Relaxed crystal structures

Hf3Te4 (C2/m), relaxed in r2SCAN:
{"group": "I2/m", "cell": {"a": 7.276, "b": 3.916, "c": 13.134, "beta": 89.86}, "sites": [["Hf", "2a", 0, 0, 0], ["Hf", "4i", 0.9418, 0, 0.2485], ["Te", "4i", 0.3256, 0, 0.3629], ["Te", "4i", 0.3471, 0, 0.8976]]}
